Relaxed surfaces of LaCu2Sb2 (Cmcm)

Miller indices refer to the conventional cell with roughly a = 4.4 Å, b = 23.3 Å, c = 4.4 Å. A slab's termination, or an adsorbate's site, needn't be the most stable one. Unless it was free, the lattice is the bulk crystal's, which may come from another functional.

A (151) slab (16 Cu, 8 La and 16 Sb atoms), relaxed in RPBE with the first 20 atoms held:
40
Lattice="6.2888 0 0 -1.5908 14.17 0 0 0 24.9655" pbc="T T F"
Sb 0.799 8.591 10.436
Cu 2.375 6.432 10.886
Cu 5.519 6.427 10.882
La 3.944 9.498 11.041
Sb -0.777 12.527 11.171
Sb 2.368 12.539 11.179
La 5.527 1.398 11.309
Cu 0.807 4.464 11.464
Cu 3.951 4.469 11.467
Sb 2.382 2.305 11.913
Sb 3.951 6.847 13.052
Cu 2.382 4.682 13.499
Cu 5.527 4.687 13.502
La 0.807 7.754 13.657
Sb -0.769 10.795 13.795
Sb 2.375 10.783 13.787
La 0.799 13.824 13.925
Cu 0.814 2.725 14.083
Cu 3.958 2.72 14.08
Sb 5.534 0.56 14.529
Sb 3.942 10.031 7.67
La 0.799 11.155 8.421
Sb 0.908 0.042 8.522
Sb 3.899 0.011 8.598
Cu 5.218 7.944 8.647
Cu 2.619 7.986 8.572
La 2.381 3.025 8.799
Cu 3.737 5.844 8.957
Cu 0.983 6.051 8.971
Sb 5.58 4.032 9.141
Sb 0.754 5.119 15.825
Cu 5.351 3.101 15.995
Cu 2.597 3.307 16.008
La 3.953 6.127 16.167
Cu 1.115 1.207 16.318
Cu 3.715 1.166 16.394
Sb -0.863 9.109 16.443
Sb 2.435 9.141 16.367
La 3.944 12.167 16.545
Sb 0.801 13.29 17.295

A (151) slab (16 Cu, 8 La and 16 Sb atoms), relaxed in RPBE with the first 20 atoms held:
40
Lattice="6.2888 0 0 -1.5908 14.17 0 0 0 24.9655" pbc="T T F"
Sb 3.942 10.031 6.42
La 0.799 11.155 7.171
Sb 0.908 0.042 7.272
Sb 3.899 0.011 7.348
Cu 2.619 7.986 7.322
Cu 5.218 7.944 7.397
La 2.381 3.025 7.549
Cu 3.737 5.844 7.707
Cu 0.983 6.051 7.721
Sb 5.58 4.032 7.891
Sb 0.799 8.591 9.186
Cu 2.375 6.432 9.636
Cu 5.519 6.427 9.632
La 3.944 9.498 9.791
Sb -0.777 12.527 9.921
Sb 2.368 12.539 9.929
La 5.527 1.398 10.059
Cu 0.807 4.464 10.214
Cu 3.951 4.469 10.217
Sb 2.382 2.305 10.663
Sb 3.933 6.895 11.796
Cu 2.27 4.828 12.249
Cu 5.678 4.926 12.245
Cu 4.125 2.911 12.503
La 0.806 7.819 12.469
Sb -0.8 10.79 12.648
Cu 0.752 2.836 12.734
Sb 2.404 10.779 12.668
La 0.804 13.8 12.678
Sb 5.561 0.663 13.278
Cu 2.68 3.337 14.494
Cu 5.3 3.152 14.634
Sb 0.768 5.13 14.637
La 3.959 6.162 14.921
Cu 1.156 1.319 15.026
Cu 3.73 1.206 15.122
Sb 2.413 9.176 15.226
Sb -0.833 9.147 15.278
La 3.949 12.239 15.332
Sb 0.795 13.372 16.049

A (151) slab with O added as an adsorbate (16 Cu, 8 La, 1 O and 16 Sb atoms), relaxed in RPBE with the first 20 atoms held:
41
Lattice="6.2888 0 0 -1.5908 14.17 0 0 0 24.9655" pbc="T T F"
Sb 3.942 10.031 6.42
La 0.799 11.155 7.171
Sb 0.908 0.042 7.272
Sb 3.899 0.011 7.348
Cu 2.619 7.986 7.322
Cu 5.218 7.944 7.397
La 2.381 3.025 7.549
Cu 3.737 5.844 7.707
Cu 0.983 6.051 7.721
Sb 5.58 4.032 7.891
Sb 0.799 8.591 9.186
Cu 2.375 6.432 9.636
Cu 5.519 6.427 9.632
La 3.944 9.498 9.791
Sb -0.777 12.527 9.921
Sb 2.368 12.539 9.929
La 5.527 1.398 10.059
Cu 0.807 4.464 10.214
Cu 3.951 4.469 10.217
Sb 2.382 2.305 10.663
Sb 4.003 6.849 11.793
Cu 2.358 4.795 12.196
Cu 5.565 4.687 12.28
La 0.858 7.789 12.447
Sb -0.816 10.751 12.661
Sb 2.443 10.762 12.683
La 0.799 13.756 12.661
Cu 3.851 2.731 12.774
Cu 0.976 2.787 12.999
Sb 5.549 0.674 13.281
Sb 0.867 5.115 14.412
Cu 5.371 3.069 14.773
Cu 2.611 3.236 15.022
Cu 3.705 1.008 15.073
Cu 1.15 1.177 15.06
La 4.018 6.047 15.102
Sb -0.644 9.205 15.237
Sb 2.305 9.217 15.226
La 3.954 12.223 15.352
O 4.116 4.108 15.953
Sb 0.764 13.253 16.102

A (151) slab with O added as an adsorbate (16 Cu, 8 La, 1 O and 16 Sb atoms), relaxed in RPBE with the first 20 atoms held:
41
Lattice="6.2888 0 0 -1.5908 14.17 0 0 0 24.9655" pbc="T T F"
Sb 3.942 10.031 6.42
La 0.799 11.155 7.171
Sb 0.908 0.042 7.272
Sb 3.899 0.011 7.348
Cu 2.619 7.986 7.322
Cu 5.218 7.944 7.397
La 2.381 3.025 7.549
Cu 3.737 5.844 7.707
Cu 0.983 6.051 7.721
Sb 5.58 4.032 7.891
Sb 0.799 8.591 9.186
Cu 2.375 6.432 9.636
Cu 5.519 6.427 9.632
La 3.944 9.498 9.791
Sb -0.777 12.527 9.921
Sb 2.368 12.539 9.929
La 5.527 1.398 10.059
Cu 0.807 4.464 10.214
Cu 3.951 4.469 10.217
Sb 2.382 2.305 10.663
Sb 3.944 6.9 11.823
Cu 2.31 4.824 12.228
Cu 5.662 4.946 12.262
Cu 4.168 2.891 12.474
La 0.808 7.848 12.47
Sb -0.815 10.863 12.506
Cu 0.753 2.865 12.714
Sb 2.416 10.785 12.735
La 0.816 13.831 12.682
Sb 5.583 0.665 13.276
Cu 2.743 3.358 14.468
Cu 5.326 3.176 14.626
Sb 0.834 5.098 14.578
Cu 1.174 1.395 15.02
Cu 3.757 1.234 15.115
La 4.1 6.317 15.197
Sb 2.355 9.275 15.223
Sb -0.647 9.309 15.351
La 3.924 12.318 15.357
Sb 0.787 13.432 16.059
O 5.108 7.659 16.49

A (151) slab with OH added as an adsorbate (16 Cu, 1 H, 8 La, 1 O and 16 Sb atoms), relaxed in RPBE with the first 20 atoms held:
42
Lattice="6.2888 0 0 -1.5908 14.17 0 0 0 24.9655" pbc="T T F"
Sb 3.942 10.031 6.42
La 0.799 11.155 7.171
Sb 0.908 0.042 7.272
Sb 3.899 0.011 7.348
Cu 2.619 7.986 7.322
Cu 5.218 7.944 7.397
La 2.381 3.025 7.549
Cu 3.737 5.844 7.707
Cu 0.983 6.051 7.721
Sb 5.58 4.032 7.891
Sb 0.799 8.591 9.186
Cu 2.375 6.432 9.636
Cu 5.519 6.427 9.632
La 3.944 9.498 9.791
Sb -0.777 12.527 9.921
Sb 2.368 12.539 9.929
La 5.527 1.398 10.059
Cu 0.807 4.464 10.214
Cu 3.951 4.469 10.217
Sb 2.382 2.305 10.663
Sb 3.938 6.88 11.815
Cu 2.311 4.809 12.255
Cu 5.636 4.923 12.269
Cu 4.138 2.866 12.489
La 0.816 7.813 12.497
Cu 0.741 2.848 12.701
Sb -0.815 10.791 12.663
Sb 2.437 10.793 12.683
La 0.814 13.802 12.673
Sb 5.572 0.656 13.279
Cu 2.692 3.334 14.461
Cu 5.306 3.138 14.617
Sb 0.766 5.089 14.583
Cu 1.156 1.353 15.026
Cu 3.733 1.209 15.109
Sb -0.685 9.28 15.232
Sb 2.284 9.296 15.222
La 3.946 6.197 15.35
La 3.952 12.287 15.356
Sb 0.786 13.404 16.055
O 3.975 6.066 17.449
H 4.011 5.973 18.41

A (151) slab with OH added as an adsorbate (16 Cu, 1 H, 8 La, 1 O and 16 Sb atoms), relaxed in RPBE with the first 20 atoms held:
42
Lattice="6.2888 0 0 -1.5908 14.17 0 0 0 24.9655" pbc="T T F"
Sb 3.942 10.031 6.42
La 0.799 11.155 7.171
Sb 0.908 0.042 7.272
Sb 3.899 0.011 7.348
Cu 2.619 7.986 7.322
Cu 5.218 7.944 7.397
La 2.381 3.025 7.549
Cu 3.737 5.844 7.707
Cu 0.983 6.051 7.721
Sb 5.58 4.032 7.891
Sb 0.799 8.591 9.186
Cu 2.375 6.432 9.636
Cu 5.519 6.427 9.632
La 3.944 9.498 9.791
Sb -0.777 12.527 9.921
Sb 2.368 12.539 9.929
La 5.527 1.398 10.059
Cu 0.807 4.464 10.214
Cu 3.951 4.469 10.217
Sb 2.382 2.305 10.663
Sb 3.939 6.909 11.782
Cu 2.336 4.779 12.224
Cu 5.643 4.988 12.233
La 0.826 7.819 12.45
Cu 4.205 2.935 12.48
Cu 0.597 2.871 12.655
Sb -0.79 10.786 12.651
Sb 2.376 10.786 12.651
La 0.781 13.817 12.684
Sb 5.5 0.695 13.353
Cu 2.518 3.056 14.299
Sb 0.856 5.102 14.47
Cu 5.259 3.069 14.803
La 3.983 6.034 15.009
Cu 1.087 1.144 15.118
Cu 3.662 1.033 15.175
Sb -0.856 9.169 15.247
Sb 2.468 9.172 15.193
La 3.925 12.182 15.347
Sb 0.742 13.234 16.124
O 4.397 4.214 16.373
H 3.815 3.667 16.925

A (151) slab (16 Cu, 8 La and 16 Sb atoms), relaxed in RPBE with the first 20 atoms held:
40
Lattice="6.2888 0 0 -1.5908 14.17 0 0 0 24.9655" pbc="T T F"
Sb 3.942 10.031 6.42
La 0.799 11.155 7.171
Sb 0.908 0.042 7.272
Sb 3.899 0.011 7.348
Cu 2.619 7.986 7.322
Cu 5.218 7.944 7.397
La 2.381 3.025 7.549
Cu 3.737 5.844 7.707
Cu 0.983 6.051 7.721
Sb 5.58 4.032 7.891
Sb 0.799 8.591 9.186
Cu 2.375 6.432 9.636
Cu 5.519 6.427 9.632
La 3.944 9.498 9.791
Sb -0.777 12.527 9.921
Sb 2.368 12.539 9.929
La 5.527 1.398 10.059
Cu 0.807 4.464 10.214
Cu 3.951 4.469 10.217
Sb 2.382 2.305 10.663
Sb 3.936 6.901 11.794
Cu 2.273 4.835 12.248
Cu 5.674 4.928 12.248
Cu 4.111 2.909 12.515
La 0.808 7.83 12.452
Sb -0.808 10.79 12.649
Cu 0.762 2.845 12.742
Sb 2.426 10.789 12.671
La 0.811 13.799 12.671
Sb 5.568 0.671 13.279
Cu 2.685 3.366 14.517
Cu 5.297 3.179 14.635
Sb 0.767 5.152 14.625
La 3.963 6.204 14.918
Cu 1.16 1.334 15.023
Cu 3.735 1.228 15.115
Sb -0.702 9.171 15.245
Sb 2.295 9.192 15.208
La 3.953 12.255 15.329
Sb 0.801 13.388 16.041

A (131) slab (12 Cu, 6 La and 12 Sb atoms), relaxed in RPBE with the first 10 atoms held:
30
Lattice="6.2888 0 0 1.561 12.6981 0 0 0 23.4276" pbc="T T F"
Cu 3.944 8.291 10.739
Cu 7.088 8.297 10.742
La 2.375 5.259 11.22
Sb 5.519 6.27 11.624
Sb 0.807 2.268 11.717
Sb 3.951 2.254 11.711
Sb 7.088 10.95 11.803
La 3.944 11.962 12.208
Cu 2.375 8.929 12.688
Cu 5.519 8.924 12.686
Cu 4.15 9.251 8.23
Cu 6.72 9.077 8.323
La 5.513 6.245 8.413
Sb 2.383 7.335 8.509
Sb 3.883 11.939 8.716
Sb 0.822 3.32 8.823
Sb 3.907 3.326 8.815
La 5.497 0.393 9.27
Cu 2.388 10.08 9.872
Cu 5.411 10.241 10.025
Cu 0.907 6.98 13.403
Cu 3.93 7.141 13.556
La 5.549 4.13 14.157
Sb 0.85 1.196 14.612
Sb 3.935 1.203 14.605
Sb 2.436 5.282 14.712
Sb 3.936 9.885 14.919
La 7.095 10.975 15.015
Cu 5.887 8.143 15.104
Cu 2.168 7.97 15.198

A (131) slab with O added as an adsorbate (12 Cu, 6 La, 1 O and 12 Sb atoms), relaxed in RPBE with the first 16 atoms held:
31
Lattice="6.2888 0 0 1.561 12.6981 0 0 0 23.4276" pbc="T T F"
Cu 4.15 9.251 6.98
Cu 6.72 9.077 7.073
La 5.513 6.245 7.163
Sb 2.383 7.335 7.259
Sb 3.883 11.939 7.466
Sb 0.822 3.32 7.573
Sb 3.907 3.326 7.565
La 5.497 0.393 8.02
Cu 2.388 10.08 8.622
Cu 5.411 10.241 8.775
Cu 3.944 8.291 9.489
Cu 7.088 8.297 9.492
La 2.375 5.259 9.97
Sb 5.519 6.27 10.374
Sb 0.807 2.268 10.467
Sb 3.951 2.254 10.461
Sb 7.095 11.017 10.598
La 3.943 12.001 10.975
Cu 5.485 9.001 11.412
Cu 2.464 9.11 11.382
Cu 0.995 7.123 12.063
Cu 3.903 7.227 12.371
La 5.535 4.198 12.9
Sb 0.928 1.292 13.359
Sb 3.883 1.287 13.357
Sb 2.375 5.306 13.431
Sb 3.963 9.842 13.496
Cu 5.813 8.06 13.92
La 7.123 10.848 14.005
Cu 2.162 7.896 14.13
O 7.125 9.018 15.076

A (131) slab with OH added as an adsorbate (12 Cu, 1 H, 6 La, 1 O and 12 Sb atoms), relaxed in RPBE with the first 16 atoms held:
32
Lattice="6.2888 0 0 1.561 12.6981 0 0 0 23.4276" pbc="T T F"
Cu 4.15 9.251 6.98
Cu 6.72 9.077 7.073
La 5.513 6.245 7.163
Sb 2.383 7.335 7.259
Sb 3.883 11.939 7.466
Sb 0.822 3.32 7.573
Sb 3.907 3.326 7.565
La 5.497 0.393 8.02
Cu 2.388 10.08 8.622
Cu 5.411 10.241 8.775
Cu 3.944 8.291 9.489
Cu 7.088 8.297 9.492
La 2.375 5.259 9.97
Sb 5.519 6.27 10.374
Sb 0.807 2.268 10.467
Sb 3.951 2.254 10.461
Sb 7.093 10.993 10.627
La 3.942 12.013 11.017
Cu 5.391 9.069 11.413
Cu 2.539 9.176 11.454
Cu 1.008 7.174 11.988
Cu 3.875 7.184 12.203
La 5.536 4.214 12.9
Sb 0.887 1.347 13.342
Sb 3.89 1.356 13.347
Sb 2.36 5.388 13.455
Cu 5.899 8.123 13.745
Sb 3.972 9.886 13.723
Cu 2.2 8.006 13.939
La 7.083 11.117 14.204
O 7.141 11.377 16.295
H 7.196 11.49 17.254

A (131) slab with OH added as an adsorbate (12 Cu, 1 H, 6 La, 1 O and 12 Sb atoms), relaxed in RPBE with the first 16 atoms held:
32
Lattice="6.2888 0 0 1.561 12.6981 0 0 0 23.4276" pbc="T T F"
Cu 4.15 9.251 6.98
Cu 6.72 9.077 7.073
La 5.513 6.245 7.163
Sb 2.383 7.335 7.259
Sb 3.883 11.939 7.466
Sb 0.822 3.32 7.573
Sb 3.907 3.326 7.565
La 5.497 0.393 8.02
Cu 2.388 10.08 8.622
Cu 5.411 10.241 8.775
Cu 3.944 8.291 9.489
Cu 7.088 8.297 9.492
La 2.375 5.259 9.97
Sb 5.519 6.27 10.374
Sb 0.807 2.268 10.467
Sb 3.951 2.254 10.461
Sb 7.097 11.024 10.586
La 3.942 12.025 10.95
Cu 5.453 9.031 11.415
Cu 2.497 9.151 11.414
Cu 1.01 7.162 12.031
Cu 3.874 7.196 12.273
La 5.519 4.19 12.895
Sb 0.845 1.264 13.358
Sb 3.947 1.251 13.361
Sb 2.337 5.36 13.486
Sb 3.977 9.935 13.553
Cu 5.796 8.043 13.8
La 7.093 10.926 13.866
Cu 2.243 7.964 14.052
O 7.174 9.102 15.352
H 7.004 8.7 16.217

A (131) slab (12 Cu, 6 La and 12 Sb atoms), relaxed in RPBE with the first 16 atoms held:
30
Lattice="6.2888 0 0 1.561 12.6981 0 0 0 23.4276" pbc="T T F"
Cu 4.15 9.251 6.98
Cu 6.72 9.077 7.073
La 5.513 6.245 7.163
Sb 2.383 7.335 7.259
Sb 3.883 11.939 7.466
Sb 0.822 3.32 7.573
Sb 3.907 3.326 7.565
La 5.497 0.393 8.02
Cu 2.388 10.08 8.622
Cu 5.411 10.241 8.775
Cu 3.944 8.291 9.489
Cu 7.088 8.297 9.492
La 2.375 5.259 9.97
Sb 5.519 6.27 10.374
Sb 0.807 2.268 10.467
Sb 3.951 2.254 10.461
Sb 7.094 11.02 10.596
La 3.943 12.035 10.987
Cu 5.378 9.088 11.401
Cu 2.548 9.175 11.425
Cu 0.987 7.196 11.998
Cu 3.883 7.194 12.213
La 5.537 4.186 12.892
Sb 0.803 1.265 13.365
Sb 3.98 1.261 13.358
Sb 2.379 5.398 13.441
Sb 3.95 9.968 13.745
Cu 5.884 8.185 13.752
La 7.099 11.035 13.796
Cu 2.186 8.042 13.921

A (131) slab (16 Cu, 8 La and 16 Sb atoms), relaxed in r2SCAN+rVV10:
40
Lattice="6.1639 0 0 1.5311 12.5121 0 0 0 26.1265" pbc="T T F"
La 5.382 6.161 8.313
Cu 4.082 9.108 8.331
Sb 2.299 7.284 8.424
Sb 3.779 3.233 8.65
Cu 6.591 9.029 8.585
Sb 0.827 3.224 8.657
Sb 3.852 11.678 8.738
La 5.382 0.279 9.208
Cu 2.429 9.923 10.038
Cu 5.171 9.951 10.244
Cu 3.674 7.953 10.678
Cu 7.09 8.121 10.857
La 2.298 5.144 11.009
Sb 0.722 2.238 11.488
Sb 3.902 2.24 11.499
Sb 5.403 6.191 11.477
Sb 6.967 10.772 11.857
La 3.862 11.899 12.165
Cu 5.23 8.86 12.495
Cu 2.453 8.779 12.674
Cu 6.826 7.136 13.453
Cu 4.049 7.055 13.631
La 5.417 4.015 13.961
Sb 2.312 5.142 14.27
Sb 0.861 1.165 14.638
Sb 3.845 1.162 14.628
Sb 3.876 9.724 14.65
La 6.98 10.771 15.117
Cu 2.189 7.793 15.27
Cu 5.605 7.961 15.448
Cu 4.108 5.963 15.882
Cu 6.85 5.991 16.088
La 2.366 3.123 16.918
Sb 5.427 4.236 17.388
Sb 0.756 0.178 17.47
Sb 3.969 0.17 17.477
Cu 2.688 6.886 17.541
Sb 6.98 8.63 17.702
Cu 5.197 6.807 17.796
La 3.897 9.754 17.814

A (281) slab (28 Cu, 14 La and 28 Sb atoms), relaxed in r2SCAN+rVV10:
70
Lattice="9.7398 0 0 0.9607 14.0017 0 0 0 26.847" pbc="T T F"
Sb 0.988 11.718 8.107
Sb 5.118 6.501 8.261
Sb 8.705 2.423 8.525
Cu 7.182 4.548 8.525
La 2.43 8.662 8.485
Sb 3.824 11.583 8.687
La 1.795 0.716 8.813
Cu 3.018 5.271 8.993
Cu 1.106 3.719 9.072
Sb 6.849 10.771 9.644
Cu 3.337 3.095 9.923
Cu 5.262 4.543 9.903
Sb 4.898 1.131 10.029
La 7.716 7.578 9.963
Sb 0.928 6.261 10.086
La 8.734 13.578 10.25
Sb 9.721 10.337 10.443
Cu 6.917 2.724 10.48
Cu 8.832 4.399 10.463
Cu 9.375 2.14 11.2
Cu 1.548 3.768 11.386
Sb 2.967 9.836 11.386
La 3.904 6.602 11.674
La 4.867 12.495 11.808
Sb 1.907 13.971 11.754
Cu 3.056 1.638 12.024
Cu 4.945 3.287 12.035
Sb 6.827 5.163 11.969
Sb 5.926 9.336 12.082
Cu 5.706 1.061 12.568
Cu 7.559 2.777 12.823
Sb 8.735 8.707 13.053
La 9.785 5.609 13.309
Sb 7.812 12.868 13.293
Cu 1.002 2.29 13.386
Cu 8.788 0.717 13.461
La 0.965 11.4 13.538
Sb 2.938 4.141 13.554
Sb 2.015 8.302 13.794
Cu 2.23 0.23 14.024
Cu 4.084 1.946 14.279
Cu 6.733 1.369 14.823
Sb 4.825 7.673 14.765
Cu 5.806 13.722 14.812
Sb 3.924 11.846 14.878
La 5.884 4.514 15.039
Sb 8.843 3.039 15.093
La 6.846 10.407 15.173
Sb 7.783 7.174 15.461
Cu 9.202 13.241 15.461
Cu 0.415 0.867 15.647
Cu 2.873 0.284 16.367
Sb 1.03 6.673 16.404
Cu 1.919 12.61 16.384
La 2.016 3.431 16.597
Sb 4.892 1.876 16.818
Sb 9.823 10.748 16.761
La 3.035 9.432 16.884
Cu 5.489 12.466 16.944
Cu 7.413 13.914 16.924
Sb 3.901 6.238 17.203
Cu 9.644 13.291 17.775
Cu 7.732 11.739 17.854
La 7.994 2.292 18.034
Sb 6.926 5.426 18.16
Sb 1.084 0.584 18.322
Cu 3.569 12.461 18.322
La 8.32 8.347 18.362
Sb 5.632 10.508 18.586
Sb 9.762 5.291 18.74

A (281) slab (44 Cu, 22 La and 44 Sb atoms), relaxed in r2SCAN+rVV10:
110
Lattice="9.7398 0 0 0.9607 14.0017 0 0 0 33.3254" pbc="T T F"
Sb 1.009 11.717 8.105
Sb 5.065 6.508 8.258
Sb 8.653 2.372 8.39
Cu 7.18 4.527 8.512
La 2.388 8.655 8.491
La 1.759 0.656 8.771
Sb 3.829 11.535 8.775
Cu 1.053 3.656 8.993
Cu 2.972 5.238 8.972
Sb 6.831 10.799 9.673
Cu 3.296 3.037 9.838
Cu 5.22 4.489 9.825
Sb 4.863 1.081 9.991
Sb 0.88 6.24 10.04
La 7.672 7.594 9.96
La 8.724 13.549 10.227
Cu 6.92 2.679 10.427
Cu 8.822 4.356 10.428
Sb 9.711 10.324 10.458
Cu 9.492 2.086 10.938
Cu 1.559 3.854 11.283
Sb 2.951 9.853 11.388
La 3.88 6.573 11.646
Sb 1.887 13.921 11.754
Cu 2.939 1.641 11.947
Cu 4.914 3.206 11.929
Sb 6.802 5.095 11.884
La 4.864 12.538 11.914
Sb 5.886 9.335 12.11
Cu 5.978 1.11 12.407
Cu 7.851 2.774 12.701
Sb 8.747 8.723 13.006
Cu 0.833 2.351 13.183
La 9.757 5.556 13.268
Sb 7.786 12.857 13.34
Sb 2.946 3.99 13.474
Cu 8.821 0.599 13.552
La 0.951 11.422 13.587
Sb 1.974 8.254 13.778
Cu 1.984 0.324 14.146
Cu 4.171 1.662 14.107
Sb 4.85 7.674 14.657
Cu 6.733 1.307 14.751
La 5.887 4.44 14.909
Sb 3.873 11.915 14.991
Sb 8.835 2.921 15.099
La 6.799 10.389 15.21
Cu 5.974 13.527 15.226
Sb 7.786 7.162 15.423
Cu 0.129 0.56 15.847
Cu 8.701 13.224 15.781
Sb 1.001 6.59 16.277
Cu 2.867 0.2 16.465
La 2.01 3.329 16.488
Sb 4.948 1.813 16.665
Sb 9.711 10.849 16.661
La 2.91 9.333 16.838
Cu 2.053 12.462 16.861
Sb 3.919 6.072 17.048
Cu 4.79 12.102 17.479
Cu 6.919 13.439 17.545
Sb 6.874 5.5 17.903
La 7.861 2.273 18.116
Cu 9.646 13.137 18.1
Sb 5.825 9.741 18.226
Sb 1.047 0.747 18.334
La 8.772 8.222 18.416
Cu 7.926 11.356 18.575
Sb 9.81 4.988 18.669
Cu 10.488 11 19.219
Cu 2.936 12.338 19.18
Sb 2.946 4.408 19.547
La 3.969 1.24 19.738
Cu 5.839 12.063 19.773
Sb 1.974 8.672 19.852
Sb 7.834 13.807 19.986
La 4.902 7.106 20.057
Cu 4.087 10.311 20.143
Sb 5.913 3.939 20.319
Cu 6.808 9.888 20.624
Cu 8.681 11.552 20.918
Sb 8.773 3.327 21.216
La 0.056 0.124 21.412
Sb 7.857 7.567 21.442
Cu 9.746 9.456 21.396
Cu 1.981 11.021 21.378
Sb 3.993 12.742 21.572
La 1.04 6.089 21.679
Sb 1.969 2.809 21.938
Cu 3.36 8.808 22.043
Cu 5.167 10.576 22.388
Sb 4.949 2.338 22.867
Cu 5.838 8.306 22.897
Cu 7.74 9.983 22.898
La 6.896 13.115 23.098
Sb 4.04 6.422 23.285
Sb 9.796 11.581 23.334
La 6.988 5.068 23.366
Cu 9.44 8.173 23.5
Cu 1.623 9.625 23.488
Sb 7.828 1.863 23.652
Cu 3.867 9.006 24.332
Cu 1.948 7.424 24.354
Sb 1.09 1.127 24.551
La 3.161 12.006 24.554
La 2.532 4.007 24.835
Cu 7.48 8.135 24.814
Sb 6.006 10.29 24.935
Sb 9.594 6.154 25.068
Sb 3.911 0.945 25.221

A (192) slab (28 Cu, 14 La and 28 Sb atoms), relaxed in r2SCAN+rVV10 with the first 30 atoms held:
70
Lattice="9.7522 0 0 1.9355 14.5609 0 0 0 25.7937" pbc="T T F"
Cu 3.402 3.617 10.931
La 2.43 0.344 10.96
Cu 1.45 5.191 10.964
Sb 3.393 11.68 10.951
Sb 5.354 1.818 11.068
Sb 2.421 7.563 11.615
Cu 6.326 4.19 11.719
La 5.345 9.038 11.723
Sb 6.317 12.262 11.732
Cu 4.374 5.764 11.752
La 8.278 1.516 12.515
Cu 9.25 4.79 12.486
Cu 7.298 6.364 12.52
Sb 9.241 12.853 12.506
Sb 1.45 2.991 12.623
Sb 8.269 8.736 13.171
Cu 2.421 5.363 13.274
Cu 10.222 6.937 13.307
La 1.441 10.211 13.279
Sb 2.413 13.435 13.288
Cu 5.345 5.963 14.042
La 4.374 2.689 14.07
Cu 3.393 7.536 14.075
Sb 5.337 14.026 14.062
Sb 7.298 4.163 14.179
Sb 4.365 9.909 14.726
Sb 6.326 0.046 14.843
Cu 8.269 6.536 14.829
La 7.289 11.383 14.834
Cu 6.317 8.109 14.863
Sb 5.391 14.385 7.757
Sb 1.475 9.55 7.89
La 2.72 12.629 7.951
Cu 9.371 3.075 8.172
Cu 1.603 1.506 8.25
Sb 10.132 5.44 8.278
Sb 4.348 9.865 8.517
La 3.359 6.729 8.691
Cu 3.941 2.108 8.858
Cu 2.229 3.808 8.876
Sb 9.103 0.751 9.23
Sb 7.269 10.593 9.38
La 8.111 13.782 9.378
Cu 5.17 4.14 9.503
Cu 7.43 2.723 9.827
Sb 6.295 6.39 9.976
La 9.245 7.955 10.149
Sb 10.196 11.134 10.071
Cu 8.395 4.912 10.195
Cu 9.993 3.065 10.42
Cu 9.478 8.662 15.374
La 10.226 3.772 15.645
Cu 1.324 6.815 15.599
Sb 9.276 0.593 15.723
Sb 3.424 5.336 15.818
Cu 2.289 9.004 15.967
Cu 4.549 7.587 16.291
Sb 2.45 1.134 16.414
La 3.544 12.506 16.416
Sb 10.369 10.975 16.564
Cu 7.491 7.919 16.917
Cu 5.778 9.619 16.936
La 6.36 4.998 17.103
Sb 5.371 1.862 17.277
Sb 9.339 6.287 17.515
Cu 8.116 10.221 17.543
Cu 10.101 8.652 17.622
La 8.935 13.659 17.843
Sb 8.244 2.176 17.904
Sb 6.263 11.903 18.037

A (021) slab (12 Cu, 6 La and 12 Sb atoms), relaxed in r2SCAN+rVV10:
30
Lattice="4.3632 0 0 2.1816 12.4152 0 0 0 27.3267" pbc="T T F"
Sb 4.363 8.906 7.81
Sb 4.363 4.22 8.512
Cu 2.182 10.028 8.637
Cu 4.363 11.074 9.143
La 2.182 6.882 9.387
La 4.363 1.108 9.753
Sb 2.182 3.634 10.401
Cu 4.363 9.084 10.481
Cu 2.182 10.366 11.061
Sb 4.363 11.901 11.506
Sb 4.363 6.948 11.87
Cu 2.182 8.361 12.465
Sb 4.363 2.723 12.663
Cu 4.363 9.597 12.874
La 2.182 5.152 13.448
La 2.182 12.044 13.879
Cu 4.363 7.599 14.452
Sb 2.182 2.058 14.664
Cu 2.182 8.835 14.861
Sb 4.363 10.248 15.457
Sb 4.363 5.295 15.82
Cu 2.182 6.83 16.266
Cu 4.363 8.112 16.846
Sb 4.363 1.147 16.925
La 2.182 3.673 17.574
La 2.182 10.314 17.939
Cu 4.363 6.122 18.184
Cu 2.182 7.169 18.69
Sb 2.182 0.56 18.815
Sb 4.363 8.29 19.517

A (151) slab (16 Cu, 8 La and 16 Sb atoms), relaxed in r2SCAN+rVV10 with the first 20 atoms held:
40
Lattice="6.1639 0 0 -1.5574 13.948 0 0 0 24.8486" pbc="T T F"
Sb 0.782 8.487 10.389
Cu 2.326 6.37 10.834
Cu 5.408 6.383 10.844
La 3.864 9.414 11.004
Sb -0.762 12.407 11.138
Sb 2.32 12.412 11.141
La 5.415 1.457 11.276
Cu 0.789 4.502 11.445
Cu 3.871 4.488 11.436
Sb 2.333 2.384 11.891
Sb 3.871 6.785 12.958
Cu 2.333 4.681 13.413
Cu 5.415 4.667 13.403
La 0.789 7.712 13.573
Sb -0.756 10.71 13.71
Sb 2.326 10.705 13.707
La 0.782 13.702 13.845
Cu 0.795 2.785 14.005
Cu 3.877 2.799 14.014
Sb 5.421 0.682 14.46
Sb 3.876 9.874 7.692
La 0.792 11.046 8.399
Sb 0.757 0.098 8.541
Sb 3.947 0.081 8.574
Cu 2.577 7.879 8.596
Cu 5.101 7.809 8.672
La 2.34 3.017 8.768
Cu 3.655 5.794 8.985
Cu 0.954 6.033 8.989
Sb 5.482 4.059 9.169
Sb 0.721 5.11 15.68
Cu 5.249 3.135 15.859
Cu 2.548 3.375 15.864
La 3.864 6.152 16.081
Cu 1.102 1.36 16.176
Cu 3.627 1.29 16.252
Sb -0.717 9.071 16.308
Sb 2.256 9.088 16.274
La 3.854 12.071 16.45
Sb 0.77 13.242 17.156
